Relaxed structures from a DFT study of an O vacancy in amorphous In-Ga-Zn oxide (In:Ga:Zn = 2:1:3)

They can include metastable forms and reference structures, such as a clean host or a free molecule. Learned potentials proposed many of the starting structures, and made any amorphous part.

A periodic cell (Ga12In24O89Zn36, charge +2), relaxed in r2SCAN:
161
Lattice="12.7144 0 0 0 12.7144 0 0 0 12.7144" pbc="T T T"
O 1.741 3.244 0.089
O 9.475 3.438 0.092
Zn 10.199 10.974 0.099
O 12.15 11.225 0.254
O 9.156 -0.001 0.638
Zn 12.655 9.263 0.602
O 11.818 1.5 0.652
Zn 7.667 9.2 0.652
O 5.98 0.164 0.883
Zn 5.225 11.145 0.945
Zn 9.903 1.851 1.024
O 1.8 9.356 1.027
In 3.431 4.184 1.105
O 2.246 5.96 1.122
Zn 10.097 7.445 1.1
O 1.851 0.486 1.243
Zn 4.59 7.434 1.211
O 9.594 9.409 1.223
Ga 0.087 12.677 1.211
Zn 0.187 3.007 1.31
O 11.691 4.596 1.412
In 7.093 5.835 1.521
Ga 0.374 5.976 1.505
O 12.04 7.597 1.54
O 6.522 7.875 1.501
O 5.019 5.518 1.845
O 7.17 10.626 2
In 7.595 0.039 2.166
O 9.011 6.104 2.188
O 4.3 10.469 2.511
Zn 2.387 1.458 2.942
O 6.934 1.872 2.942
O 9.724 2.321 2.933
In 2.543 9.267 2.926
O 12.175 12.37 2.911
O 3.603 3.351 2.999
O 0.938 2.816 3.051
In 10.402 4.48 3.077
O 4.275 7.876 3.154
In 9.17 10.096 3.241
In 6.003 9.211 3.252
O 0.521 5.693 3.396
Zn 10.675 0.728 3.466
O 4.072 0.766 3.508
Ga 4.837 6.138 3.625
Zn 11.992 7.91 3.554
O 9.054 12.193 3.654
Zn 5.149 2.305 3.791
In 2.095 4.487 3.935
O 1.088 8.354 4.03
O 7.887 8.644 3.999
Ga 8.033 2.671 4.134
O 6.555 5.99 4.215
O 10.725 6.431 4.2
O 10.834 9.365 4.266
In 8.597 6.712 4.402
In 4.038 11.693 4.405
O 8.713 4.389 4.457
O 2.145 10.78 4.476
In 0.332 11.886 4.741
Zn 0.031 2.47 4.766
O 3.64 5.581 4.845
O 11.289 3.667 4.902
O 5.696 10.503 4.902
O 1.365 1.056 4.974
O 6.232 2.98 5.327
O 11.299 0.401 5.379
In 12.225 5.591 5.455
O 8.644 1.85 5.739
O 1.108 4.153 5.796
Zn 6.396 4.845 5.923
In 9.259 12.572 5.876
In 1.459 9.007 5.961
O 8.729 10.588 5.99
In 10.254 9.139 6.238
Zn 3.837 6.847 6.272
O 12.61 10.509 6.269
Ga 6.918 10.557 6.261
O 3.612 12.635 6.344
In 9.649 3.762 6.377
O 3.529 8.742 6.439
Ga 2.331 1.228 6.537
O 0.241 7.248 6.482
O 9.004 7.427 6.462
Zn 6.795 1.777 6.785
O 6.647 12.36 6.774
O 5.538 6.261 7.099
Zn 11.752 0.888 7.218
O 7.955 4.845 7.201
O 3.057 2.773 7.277
O 11.018 5.132 7.269
Ga 2.031 4.274 7.374
O 6.397 9.246 7.469
Ga 4.945 12.441 7.563
O 0.885 0.853 7.657
O 2.809 5.938 7.742
In 7.263 7.291 7.788
O 10.771 2.539 7.895
Ga 4.562 9.337 7.862
O 10.001 12.685 7.896
Zn 10.107 6.526 8.122
Ga 12.531 10.31 8.113
O 1.221 9.118 8.212
O 10.822 9.544 8.202
O 5.247 1.32 8.391
In 0.8 6.876 8.444
O 7.838 2.12 8.526
O 4.453 11.046 8.64
Ga 9.53 1.542 8.835
Zn 11.68 4.025 8.806
O 0.835 4.628 8.785
Zn 7.337 4.071 8.871
Zn 4.009 2.651 9.069
In 4.455 6.038 9.115
O 8.884 7.557 9.223
O 4.152 8.321 9.342
O 5.41 4.044 9.429
O 12.339 11.572 9.393
Zn 1.121 0.944 9.466
O 11.624 6.932 9.459
Zn 10.382 11.697 9.569
Zn 6.618 1.004 9.661
O 6.291 6.856 9.757
Zn 2.359 9.054 9.81
O 2.372 2.387 10.118
O 8.694 4.625 10.183
In 10.461 8.648 10.16
O 1.684 7.301 10.344
O 7.401 12.117 10.305
O 10.057 0.915 10.503
Zn 4.136 11.481 10.552
O 11.927 3.466 10.714
Zn 7.644 10.365 10.714
In 1.373 4.171 10.86
O 3.414 5.146 10.926
In 8.024 6.534 10.922
O 9.663 10.492 10.92
O 2.298 10.624 10.909
Zn 5.422 8.443 10.974
O 0.65 0.529 11.236
Zn 12.638 7.274 11.206
Zn 0.402 11.133 11.158
O 4.207 0.534 11.348
Zn 11.691 1.612 11.371
O 7.034 1.885 11.442
Zn 5.225 4.364 11.376
O 12.141 9.096 11.4
O 7.357 8.701 11.513
Zn 8.436 0.4 11.611
Zn 7.977 3.571 11.663
O 4.956 10.338 11.923
In 10.852 4.803 12.047
Zn 2.58 6.612 11.96
O 9.891 6.741 11.99
In 2.431 1.347 12.1
O 0.179 5.646 12.121
O 4.009 7.861 12.227
O 6.842 5.194 12.256
Ga 5.504 1.385 12.386
Zn 3.129 9.679 12.453
O 4.647 2.983 12.646

A periodic cell (Ga12In24O89Zn36, charge +2), relaxed in HSE06:
161
Lattice="12.7144 0 0 0 12.7144 0 0 0 12.7144" pbc="T T T"
O 9.501 3.382 0.036
O 1.756 3.251 0.092
Zn 10.218 10.944 0.061
O 12.165 11.228 0.232
O 11.834 1.496 0.647
Zn 7.67 9.194 0.649
Zn 12.668 9.251 0.592
O 9.166 12.701 0.623
O 6.022 0.173 0.866
Zn 5.227 11.175 0.936
Zn 9.919 1.837 1.031
In 3.44 4.188 1.119
O 2.241 5.938 1.137
Zn 10.109 7.424 1.089
O 1.801 9.352 1.05
O 1.839 0.502 1.24
Zn 4.608 7.443 1.227
O 9.604 9.396 1.208
Ga 0.088 12.669 1.206
Zn 0.201 3.002 1.315
O 11.689 4.588 1.442
In 7.102 5.847 1.487
Ga 0.373 5.975 1.529
O 6.537 7.874 1.514
O 12.04 7.589 1.559
O 5.044 5.529 1.857
O 7.196 10.623 2.001
In 7.623 0.02 2.152
O 8.995 6.089 2.202
O 4.328 10.468 2.498
Zn 2.4 1.475 2.937
O 6.967 1.83 2.949
O 9.755 2.304 2.933
In 2.561 9.283 2.933
O 12.198 12.35 2.905
O 0.97 2.848 3.049
O 3.616 3.382 3.01
In 10.405 4.482 3.097
O 4.299 7.896 3.164
In 9.184 10.076 3.204
In 6.02 9.231 3.251
O 0.525 5.707 3.416
Zn 10.692 0.695 3.462
O 4.082 0.779 3.502
Ga 4.859 6.158 3.631
Zn 11.993 7.92 3.577
O 9.078 12.155 3.643
Zn 5.173 2.307 3.782
In 2.11 4.518 3.94
O 1.085 8.403 4.031
O 7.905 8.648 3.991
Ga 8.065 2.638 4.124
O 10.71 6.431 4.227
O 6.556 6 4.26
O 10.801 9.36 4.308
O 8.719 4.359 4.44
In 8.576 6.699 4.384
O 2.186 10.813 4.411
In 4.056 11.714 4.388
In 0.388 11.898 4.718
Zn 0.065 2.508 4.754
O 3.642 5.616 4.832
O 11.297 3.674 4.904
O 5.695 10.521 4.891
O 1.367 1.073 4.97
O 6.252 2.957 5.325
O 11.325 0.376 5.37
In 12.225 5.59 5.461
O 8.673 1.808 5.718
O 1.119 4.162 5.79
In 9.316 12.546 5.849
Zn 6.43 4.83 5.927
In 1.469 8.981 5.968
O 8.673 10.618 6.044
In 10.103 9.099 6.217
Zn 3.849 6.831 6.3
O 0.05 10.565 6.265
Ga 6.865 10.604 6.284
O 3.588 12.647 6.333
In 9.66 3.746 6.36
Ga 2.319 1.24 6.534
O 0.333 7.189 6.474
O 8.911 7.396 6.465
O 3.518 8.733 6.458
Zn 6.83 1.729 6.746
O 6.564 12.381 6.801
O 5.558 6.257 7.127
Zn 11.752 0.892 7.207
O 7.98 4.77 7.178
O 3.036 2.78 7.286
O 11.007 5.132 7.26
Ga 2.026 4.288 7.375
O 6.355 9.287 7.49
Ga 4.873 12.456 7.593
O 0.878 0.883 7.66
O 2.829 5.923 7.77
In 7.213 7.351 7.815
O 10.762 2.542 7.889
Ga 4.519 9.349 7.886
O 10.005 12.691 7.878
Zn 10.047 6.474 8.138
O 10.837 9.512 8.097
Ga 12.533 10.302 8.066
O 1.193 9.081 8.224
O 5.175 1.284 8.482
O 7.815 2.088 8.504
In 0.789 6.87 8.455
O 4.385 11.051 8.652
Ga 9.514 1.542 8.807
Zn 11.68 4.025 8.801
Zn 7.32 4.054 8.847
O 0.834 4.633 8.79
Zn 4.006 2.687 9.066
In 4.461 6.045 9.131
O 8.876 7.586 9.219
O 5.403 4.068 9.434
O 11.6 6.937 9.434
O 4.135 8.316 9.356
O 12.313 11.51 9.385
Zn 1.16 1.038 9.454
Zn 10.388 11.746 9.576
Zn 6.615 0.986 9.659
O 6.29 6.878 9.767
Zn 2.327 9.031 9.82
O 2.381 2.43 10.143
O 8.658 4.639 10.146
In 10.494 8.692 10.064
O 7.402 12.112 10.318
O 1.641 7.285 10.367
O 10.047 0.928 10.479
Zn 4.102 11.487 10.577
O 11.936 3.479 10.715
Zn 7.667 10.356 10.691
In 1.375 4.193 10.873
O 3.413 5.163 10.934
In 8.036 6.537 10.908
O 9.672 10.486 10.875
O 2.281 10.6 10.922
Zn 5.41 8.45 10.996
Zn 0.411 11.166 11.138
O 0.647 0.55 11.196
Zn 12.579 7.237 11.199
O 4.169 0.528 11.421
Zn 11.68 1.626 11.366
O 7.017 1.897 11.434
Zn 5.226 4.373 11.383
O 12.075 9.05 11.425
O 7.353 8.705 11.513
Zn 8.423 0.42 11.611
Zn 7.989 3.58 11.642
O 4.938 10.342 11.932
Zn 2.575 6.619 11.974
O 9.864 6.65 12.025
In 2.402 1.358 12.107
In 10.869 4.774 12.085
O 0.174 5.63 12.144
O 6.858 5.203 12.247
O 4.004 7.862 12.252
Ga 5.498 1.4 12.395
Zn 3.12 9.676 12.466
O 4.675 3.01 12.675

A periodic cell (Ga12In24O89Zn36, charge +2), relaxed in r2SCAN:
161
Lattice="12.7144 0 0 0 12.7144 0 0 0 12.7144" pbc="T T T"
O 1.744 3.252 0.09
Zn 10.195 10.979 0.083
O 12.148 11.235 0.24
O 9.17 0.008 0.618
O 11.826 1.505 0.645
Zn 12.63 9.274 0.609
Zn 7.694 9.208 0.664
O 6.03 0.181 0.821
Zn 5.26 11.165 0.913
Zn 9.912 1.866 1.016
O 1.778 9.356 1.024
In 3.422 4.183 1.117
Zn 10.087 7.44 1.125
O 1.852 0.505 1.242
O 2.236 5.959 1.166
Zn 4.614 7.45 1.184
O 9.616 9.421 1.237
Ga 0.092 12.683 1.197
Zn 0.187 3.011 1.308
O 11.667 4.586 1.419
In 7.092 5.81 1.515
Ga 0.356 5.98 1.519
O 6.543 7.851 1.453
O 12.026 7.606 1.559
O 5.013 5.523 1.809
O 7.147 10.641 1.95
In 7.613 0.03 2.145
O 9.008 6.069 2.193
O 4.309 10.475 2.465
Zn 2.381 1.488 2.947
O 6.943 1.856 2.932
O 9.742 2.327 2.917
In 2.55 9.268 2.914
O 12.179 12.366 2.894
O 3.59 3.389 3.027
O 0.927 2.846 3.055
In 10.421 4.49 3.117
O 4.291 7.885 3.124
In 6.008 9.23 3.211
In 9.231 10.08 3.276
O 0.448 5.708 3.412
Zn 10.687 0.73 3.458
O 4.079 0.783 3.459
Ga 4.81 6.137 3.596
Zn 12.015 7.872 3.598
O 9.075 12.176 3.634
Zn 5.149 2.315 3.781
In 2.055 4.537 3.935
O 7.894 8.63 3.89
O 1.118 8.342 4.046
Ga 8.034 2.655 4.128
O 6.526 5.945 4.174
O 10.693 6.424 4.244
O 10.859 9.328 4.348
In 8.545 6.689 4.376
O 2.169 10.803 4.407
In 4.053 11.709 4.357
O 8.707 4.365 4.459
In 0.37 11.899 4.709
Zn 0.038 2.491 4.782
O 3.607 5.626 4.831
O 11.281 3.663 4.946
O 5.701 10.51 4.874
O 1.375 1.083 4.963
O 6.233 2.969 5.315
O 11.308 0.377 5.364
In 12.155 5.59 5.543
O 8.649 1.813 5.724
O 1.088 4.184 5.808
Zn 6.383 4.839 5.909
In 9.277 12.529 5.857
In 1.461 8.996 5.975
O 8.714 10.55 5.959
Zn 3.844 6.864 6.276
In 10.152 8.99 6.275
O 0.047 10.587 6.287
Ga 6.904 10.552 6.251
O 3.623 12.66 6.305
In 9.627 3.738 6.389
O 8.804 7.42 6.369
O 3.526 8.761 6.44
Ga 2.342 1.247 6.526
O 0.206 7.252 6.505
Zn 6.808 1.761 6.764
O 6.645 12.355 6.771
O 5.531 6.249 7.103
Zn 11.771 0.821 7.205
O 7.93 4.793 7.189
O 3.073 2.797 7.259
Ga 2.056 4.303 7.358
O 10.95 5.107 7.367
O 6.374 9.267 7.481
Ga 4.938 12.452 7.541
O 0.901 0.89 7.656
O 2.802 5.97 7.745
In 7.251 7.3 7.789
O 10.794 2.478 7.869
Ga 4.542 9.362 7.868
O 9.994 12.642 7.88
Ga 12.541 10.323 8.089
O 1.186 9.079 8.242
O 10.844 9.534 8.153
O 5.253 1.333 8.369
O 7.854 2.127 8.518
In 0.729 6.868 8.474
O 4.421 11.076 8.628
Zn 9.941 6.001 8.71
Ga 9.533 1.504 8.806
Zn 11.772 3.895 8.762
Zn 7.281 4.065 8.844
O 0.857 4.624 8.777
Zn 4.012 2.655 9.057
In 4.433 6.064 9.125
O 8.875 7.56 9.236
O 4.129 8.342 9.345
O 5.399 4.059 9.437
O 12.334 11.574 9.379
Zn 1.133 0.965 9.464
Zn 6.619 1 9.636
O 11.591 6.845 9.585
Zn 10.386 11.702 9.581
O 6.267 6.883 9.764
Zn 2.33 9.039 9.828
O 8.743 4.779 10.042
O 2.385 2.403 10.117
In 10.488 8.656 10.085
O 7.419 12.142 10.307
O 1.665 7.279 10.359
O 10.071 0.908 10.483
Zn 4.107 11.504 10.537
O 11.968 3.473 10.708
Zn 7.656 10.388 10.706
In 1.393 4.185 10.861
O 3.417 5.166 10.947
O 9.666 10.475 10.902
O 2.284 10.63 10.902
In 7.97 6.637 10.979
Zn 5.385 8.498 10.969
Zn 0.396 11.144 11.146
O 0.657 0.539 11.228
O 4.214 0.559 11.329
Zn 12.641 7.291 11.267
Zn 11.689 1.627 11.369
O 7.042 1.943 11.389
Zn 5.22 4.37 11.385
O 12.129 9.106 11.391
Zn 8.027 3.626 11.544
O 7.331 8.738 11.521
Zn 8.44 0.452 11.607
O 4.932 10.359 11.899
Zn 2.566 6.619 11.996
O 9.846 6.704 12.039
In 2.438 1.356 12.099
In 10.889 4.818 12.057
O 6.88 5.173 12.224
O 0.196 5.653 12.165
O 3.983 7.885 12.224
Ga 5.524 1.414 12.353
Zn 3.111 9.709 12.463
O 9.532 3.36 12.634
O 4.65 2.993 12.655

A periodic cell (Ga12In24O89Zn36, charge +2), relaxed in HSE06:
161
Lattice="12.7144 0 0 0 12.7144 0 0 0 12.7144" pbc="T T T"
O 1.761 3.254 0.089
Zn 10.21 10.956 0.05
O 12.159 11.239 0.222
O 9.176 0.002 0.606
O 11.84 1.503 0.642
Zn 12.644 9.266 0.598
Zn 7.686 9.206 0.661
O 6.059 0.192 0.81
Zn 5.258 11.192 0.912
Zn 9.926 1.857 1.023
O 1.78 9.357 1.05
In 3.432 4.183 1.129
Zn 10.097 7.425 1.113
O 1.839 0.516 1.236
O 2.233 5.937 1.168
Zn 4.614 7.455 1.203
O 9.615 9.412 1.221
Ga 0.09 12.676 1.197
Zn 0.203 3.006 1.312
O 11.668 4.58 1.448
In 7.095 5.835 1.491
Ga 0.359 5.977 1.538
O 6.541 7.859 1.464
O 12.028 7.597 1.57
O 5.032 5.533 1.822
O 7.161 10.643 1.954
In 7.633 0.019 2.132
O 8.99 6.064 2.205
O 4.326 10.475 2.462
Zn 2.388 1.491 2.943
O 6.97 1.821 2.941
O 9.764 2.312 2.919
In 2.559 9.288 2.926
O 12.198 12.356 2.894
O 3.604 3.413 3.033
O 0.96 2.871 3.053
In 10.415 4.487 3.129
O 4.304 7.903 3.138
In 6.014 9.249 3.213
In 9.228 10.066 3.237
O 0.469 5.722 3.426
Zn 10.693 0.701 3.461
O 4.083 0.792 3.462
Ga 4.832 6.156 3.602
Zn 12.012 7.883 3.607
O 9.085 12.144 3.624
Zn 5.167 2.314 3.774
In 2.076 4.559 3.938
O 7.898 8.637 3.885
Ga 8.05 2.632 4.13
O 1.105 8.395 4.05
O 6.534 5.956 4.203
O 10.686 6.417 4.26
O 8.714 4.343 4.448
In 8.538 6.692 4.367
O 10.816 9.32 4.36
O 2.193 10.839 4.359
In 4.063 11.725 4.352
In 0.401 11.897 4.699
Zn 0.072 2.526 4.769
O 3.616 5.651 4.821
O 11.289 3.67 4.942
O 5.694 10.523 4.869
O 1.368 1.085 4.961
O 6.254 2.951 5.313
O 11.32 0.34 5.362
In 12.161 5.585 5.54
O 8.671 1.783 5.713
O 1.102 4.185 5.798
In 9.309 12.511 5.84
Zn 6.42 4.832 5.908
In 1.465 8.96 5.989
O 8.671 10.576 6
Zn 3.859 6.848 6.301
In 10.057 8.995 6.253
O 0.135 10.599 6.282
Ga 6.864 10.587 6.267
O 3.607 12.666 6.302
In 9.642 3.727 6.374
O 8.745 7.42 6.366
Ga 2.328 1.248 6.521
O 0.3 7.183 6.502
O 3.513 8.748 6.462
Zn 6.829 1.727 6.743
O 6.584 12.368 6.79
O 5.555 6.248 7.123
Zn 11.766 0.825 7.195
O 7.959 4.743 7.17
O 3.05 2.792 7.264
Ga 2.053 4.309 7.357
O 10.946 5.105 7.355
O 6.342 9.298 7.496
Ga 4.887 12.465 7.565
O 0.892 0.899 7.655
O 2.83 5.945 7.768
In 7.218 7.352 7.806
O 10.789 2.482 7.865
Ga 4.51 9.37 7.889
O 9.992 12.648 7.867
O 10.851 9.506 8.081
Ga 12.539 10.309 8.058
O 1.159 9.049 8.248
O 5.211 1.313 8.424
O 7.842 2.107 8.504
In 0.727 6.853 8.485
O 4.375 11.08 8.639
Zn 9.911 6 8.688
Ga 9.525 1.505 8.785
Zn 11.769 3.905 8.76
Zn 7.279 4.058 8.825
O 0.861 4.623 8.78
Zn 4.015 2.685 9.047
In 4.448 6.066 9.134
O 8.869 7.58 9.228
Zn 1.171 1.042 9.449
O 5.401 4.078 9.44
O 4.116 8.337 9.356
O 12.314 11.521 9.372
Zn 6.622 0.995 9.636
O 11.573 6.853 9.553
Zn 10.389 11.733 9.581
O 6.267 6.902 9.77
Zn 2.305 9.019 9.832
O 8.716 4.789 10.023
In 10.508 8.68 10.019
O 2.4 2.434 10.134
O 7.404 12.139 10.326
O 1.629 7.266 10.377
O 10.062 0.916 10.463
Zn 4.085 11.505 10.562
O 11.977 3.482 10.708
Zn 7.674 10.381 10.686
In 1.397 4.196 10.87
O 3.417 5.176 10.945
O 9.67 10.467 10.864
O 2.271 10.607 10.913
In 7.98 6.642 10.965
Zn 5.374 8.5 10.99
Zn 0.404 11.175 11.13
O 0.654 0.558 11.19
Zn 12.589 7.255 11.255
O 4.183 0.554 11.389
Zn 11.678 1.637 11.364
O 7.027 1.958 11.386
Zn 5.223 4.378 11.388
O 12.069 9.064 11.415
Zn 8.035 3.639 11.548
O 7.33 8.737 11.519
Zn 8.427 0.468 11.604
O 4.918 10.361 11.914
Zn 2.566 6.619 11.999
In 2.412 1.36 12.102
In 10.903 4.791 12.087
O 9.826 6.632 12.063
O 6.895 5.19 12.222
O 0.187 5.636 12.181
O 3.976 7.885 12.245
Ga 5.517 1.427 12.362
Zn 3.102 9.705 12.475
O 9.556 3.321 12.598
O 4.68 3.021 12.68

A periodic cell (Ga12In24O89Zn36, charge +2), relaxed in r2SCAN:
161
Lattice="12.7144 0 0 0 12.7144 0 0 0 12.7144" pbc="T T T"
O 1.736 3.304 0.075
O 9.449 3.484 0.162
Zn 10.173 11.027 0.186
O 12.155 11.267 0.355
O 9.096 0.017 0.629
Zn 7.745 9.199 0.635
O 11.802 1.567 0.69
Zn 12.63 9.324 0.65
Zn 9.858 1.833 1.017
O 1.787 9.156 1.048
Zn 5.197 11.179 0.984
O 5.776 0.274 1.065
Zn 4.695 7.461 1.062
In 3.383 4.117 1.17
Zn 10.082 7.467 1.17
Ga 0.077 0.045 1.265
O 1.841 0.599 1.307
Zn 0.222 3.039 1.338
O 11.76 4.687 1.339
Ga 0.382 6.023 1.296
O 9.634 9.437 1.316
O 6.578 7.816 1.386
In 7.072 5.775 1.6
O 12.075 7.586 1.556
O 4.874 5.531 1.698
O 7.054 10.627 1.786
O 1.924 5.5 2.14
O 9.059 6.039 2.183
In 7.533 12.698 2.165
O 4.23 10.434 2.549
O 9.716 2.364 2.93
Zn 2.424 1.419 3.021
O 6.915 1.819 3.011
O 3.6 3.154 3.002
In 10.39 4.431 3.047
In 2.543 9.144 2.953
O 12.19 12.52 2.989
O 4.332 7.859 3.053
In 6.071 9.195 3.123
O 0.87 2.846 3.16
In 9.26 10.087 3.449
Zn 10.574 0.728 3.537
Ga 4.8 6.109 3.503
Zn 12.073 7.914 3.56
O 9.023 12.18 3.627
Zn 5.131 2.154 3.848
O 7.947 8.536 3.765
O 6.579 5.867 3.862
In 2.138 4.408 3.958
O 3.869 0.722 4.092
O 10.942 6.316 4.063
O 1.216 8.009 4.094
Ga 7.99 2.683 4.181
In 8.618 6.657 4.327
O 10.954 9.267 4.311
O 2.025 10.711 4.424
O 8.705 4.415 4.508
In 4.104 11.467 4.462
O 6.116 10.705 4.571
Zn 12.574 2.428 4.784
O 3.725 5.482 4.796
In 0.307 11.959 4.807
O 11.236 3.705 5.001
O 1.19 1.136 5.312
O 6.223 2.988 5.324
O 11.191 0.416 5.444
O 8.63 1.868 5.744
In 11.96 5.646 5.75
O 1.069 4.565 5.75
O 8.885 10.424 5.827
In 1.443 9.064 5.917
Zn 6.334 4.793 5.951
In 9.146 12.517 5.984
Zn 3.856 6.859 6.136
Ga 7.017 10.569 6.157
O 8.985 7.364 6.294
O 3.505 8.686 6.251
In 10.424 8.935 6.328
O 12.571 10.559 6.262
In 9.517 3.762 6.463
O 4.23 11.158 6.518
O 12.496 7.512 6.563
Zn 6.657 1.682 6.742
O 7.137 12.331 6.849
Ga 1.815 1.596 6.963
O 5.568 6.278 6.966
Zn 11.476 1.06 7.246
O 2.978 2.992 7.252
Ga 2.019 4.521 7.346
O 7.877 4.853 7.316
O 6.431 9.222 7.271
O 10.935 5.065 7.469
Ga 4.598 9.568 7.581
O 2.784 6.156 7.681
In 7.349 7.275 7.696
Ga 4.022 12.401 7.809
O 2.265 0.115 7.972
O 5.077 1.183 8.025
O 0.273 1.926 8.01
O 10.391 2.609 8.038
O 9.945 12.665 7.999
O 1.243 9.225 8.113
Ga 12.547 10.416 8.099
O 10.884 9.581 8.284
In 0.64 7.02 8.432
O 7.593 1.97 8.594
Zn 11.912 3.654 8.696
O 0.821 4.792 8.767
Zn 6.537 12.697 8.797
Ga 9.288 1.464 8.943
Zn 7.303 3.908 8.92
Zn 9.984 5.916 8.863
Zn 4.073 2.596 8.99
In 4.494 6.105 8.964
O 4.851 11.221 8.979
O 4.221 8.523 9.127
O 8.901 7.513 9.237
Zn 1.091 0.731 9.442
O 5.396 4.059 9.374
O 12.425 11.702 9.375
Zn 2.466 9.227 9.636
O 6.271 6.916 9.678
O 11.601 6.855 9.711
Zn 10.444 11.752 9.667
O 2.427 2.375 10.098
O 8.817 4.741 10.216
O 1.67 7.529 10.161
In 10.47 8.65 10.169
O 7.508 12.098 10.271
O 10.06 0.958 10.573
O 3.419 5.188 10.741
Zn 7.744 10.362 10.716
Zn 4.155 11.519 10.733
O 12.004 3.591 10.805
In 1.464 4.143 10.77
Zn 5.373 8.583 10.813
O 2.284 10.642 10.94
In 7.912 6.649 10.978
O 9.734 10.497 10.983
Zn 0.394 11.149 11.211
O 0.629 0.551 11.305
Zn 5.172 4.371 11.317
Zn 0.039 7.395 11.252
O 4.198 0.566 11.443
Zn 11.712 1.678 11.395
O 12.15 9.175 11.438
O 7.327 8.728 11.488
Zn 8.354 0.509 11.586
Zn 2.623 6.701 11.614
O 7.085 1.956 11.655
Zn 7.921 3.635 11.751
In 10.679 4.82 11.927
O 9.861 6.778 12.046
O 4.896 10.284 12.036
In 2.423 1.388 12.085
O 3.996 7.838 12.119
O 0.834 5.926 12.201
O 6.825 5.239 12.255
Ga 5.515 1.435 12.415
Zn 3.064 9.639 12.465
O 4.605 3.042 12.608

A periodic cell (Ga12In24O89Zn36, charge +2), relaxed in HSE06:
161
Lattice="12.7144 0 0 0 12.7144 0 0 0 12.7144" pbc="T T T"
O 1.76 3.302 0.068
O 9.492 3.433 0.11
Zn 10.166 11.012 0.151
O 12.142 11.27 0.353
O 9.093 0.015 0.604
Zn 7.726 9.185 0.624
O 11.823 1.564 0.69
Zn 12.617 9.318 0.66
O 5.816 0.278 1.035
Zn 9.88 1.816 1.033
Zn 5.209 11.191 0.984
Zn 4.678 7.464 1.099
O 1.764 9.184 1.088
In 3.402 4.117 1.164
Zn 10.087 7.45 1.161
Ga 0.075 0.036 1.269
O 1.834 0.601 1.286
Zn 0.248 3.035 1.34
Ga 0.381 6.033 1.312
O 9.623 9.426 1.291
O 11.769 4.68 1.378
O 6.564 7.816 1.397
In 7.069 5.792 1.601
O 12.065 7.58 1.592
O 4.879 5.538 1.718
O 7.069 10.625 1.781
O 1.931 5.497 2.126
In 7.549 12.693 2.147
O 9.05 6.026 2.192
O 4.239 10.442 2.545
O 9.747 2.363 2.934
Zn 2.451 1.431 2.987
O 6.947 1.803 3.006
O 3.627 3.177 2.991
In 2.546 9.191 2.967
O 12.22 12.521 2.998
O 0.923 2.863 3.15
In 10.396 4.439 3.074
O 4.339 7.885 3.083
In 6.074 9.21 3.121
In 9.215 10.091 3.404
Ga 4.812 6.135 3.513
Zn 10.588 0.709 3.567
Zn 12.041 7.94 3.606
O 9.03 12.166 3.594
O 7.946 8.527 3.739
Zn 5.156 2.156 3.826
In 2.178 4.426 3.942
O 6.583 5.871 3.872
O 3.885 0.73 4.058
O 10.929 6.32 4.106
O 1.195 8.086 4.076
Ga 8.024 2.67 4.163
In 8.613 6.659 4.322
O 10.864 9.267 4.348
O 2.081 10.742 4.443
In 4.13 11.491 4.449
O 8.711 4.409 4.493
O 6.143 10.743 4.52
Zn 12.656 2.51 4.79
O 3.711 5.537 4.793
In 0.343 11.968 4.805
O 11.248 3.714 4.995
O 1.177 1.141 5.319
O 6.23 2.987 5.309
O 11.17 0.345 5.455
O 8.658 1.87 5.725
O 1.085 4.487 5.728
In 11.992 5.631 5.759
O 8.758 10.472 5.844
Zn 6.37 4.812 5.921
In 1.446 9.039 5.934
In 9.127 12.518 5.99
Zn 3.868 6.883 6.175
O 12.642 10.566 6.238
Ga 6.867 10.662 6.195
O 8.906 7.378 6.293
O 3.491 8.715 6.333
In 10.216 9.011 6.312
In 9.525 3.772 6.447
O 12.708 7.4 6.548
O 4.461 11.197 6.485
Zn 6.659 1.692 6.703
O 7.132 12.406 6.874
Ga 1.824 1.585 6.959
O 5.585 6.29 6.966
Zn 11.479 1.059 7.21
O 2.986 2.971 7.26
Ga 2.033 4.503 7.331
O 7.883 4.824 7.273
O 6.414 9.266 7.33
O 10.93 5.076 7.453
O 2.815 6.111 7.694
In 7.312 7.314 7.719
Ga 4.576 9.549 7.668
Ga 4.039 12.356 7.809
O 2.283 0.093 7.924
O 0.28 1.9 8.001
O 10.422 2.624 8.005
O 9.925 12.691 7.998
O 5.073 1.137 8.099
O 1.236 9.221 8.135
Ga 12.547 10.398 8.058
O 10.873 9.576 8.199
In 0.686 7 8.447
O 7.624 2.003 8.581
Zn 11.933 3.656 8.684
O 0.845 4.771 8.764
Zn 6.634 0.19 8.85
Ga 9.325 1.512 8.927
Zn 7.294 3.958 8.908
Zn 9.984 5.923 8.863
Zn 4.066 2.59 8.998
In 4.508 6.099 8.975
O 4.531 11.036 8.987
O 8.906 7.541 9.236
O 4.218 8.392 9.179
Zn 1.102 0.694 9.411
O 5.382 4.058 9.376
O 12.415 11.661 9.357
Zn 2.476 9.222 9.645
O 6.315 6.854 9.669
O 11.6 6.892 9.659
Zn 10.458 11.794 9.656
O 2.42 2.358 10.102
In 10.484 8.685 10.092
O 8.779 4.744 10.171
O 1.636 7.536 10.189
O 7.351 12.082 10.342
O 10.042 0.968 10.56
Zn 7.732 10.339 10.676
O 12.021 3.595 10.81
In 1.48 4.124 10.764
O 3.412 5.18 10.759
Zn 4.114 11.505 10.784
Zn 5.348 8.544 10.867
O 9.707 10.508 10.919
In 7.944 6.635 10.972
O 2.245 10.606 10.984
Zn 12.7 7.382 11.24
Zn 0.375 11.133 11.209
O 0.618 0.542 11.271
Zn 5.189 4.38 11.32
Zn 11.71 1.679 11.397
O 4.177 0.561 11.47
O 7.316 8.706 11.477
O 12.08 9.159 11.46
Zn 8.323 0.509 11.573
O 7.068 1.977 11.615
Zn 2.594 6.689 11.606
Zn 7.951 3.642 11.741
In 10.745 4.794 11.998
In 2.394 1.375 12.072
O 9.879 6.699 12.061
O 4.876 10.261 12.062
O 0.782 5.923 12.211
O 3.958 7.816 12.164
O 6.855 5.244 12.272
Ga 5.515 1.444 12.402
Zn 3.04 9.619 12.489
O 4.632 3.058 12.619
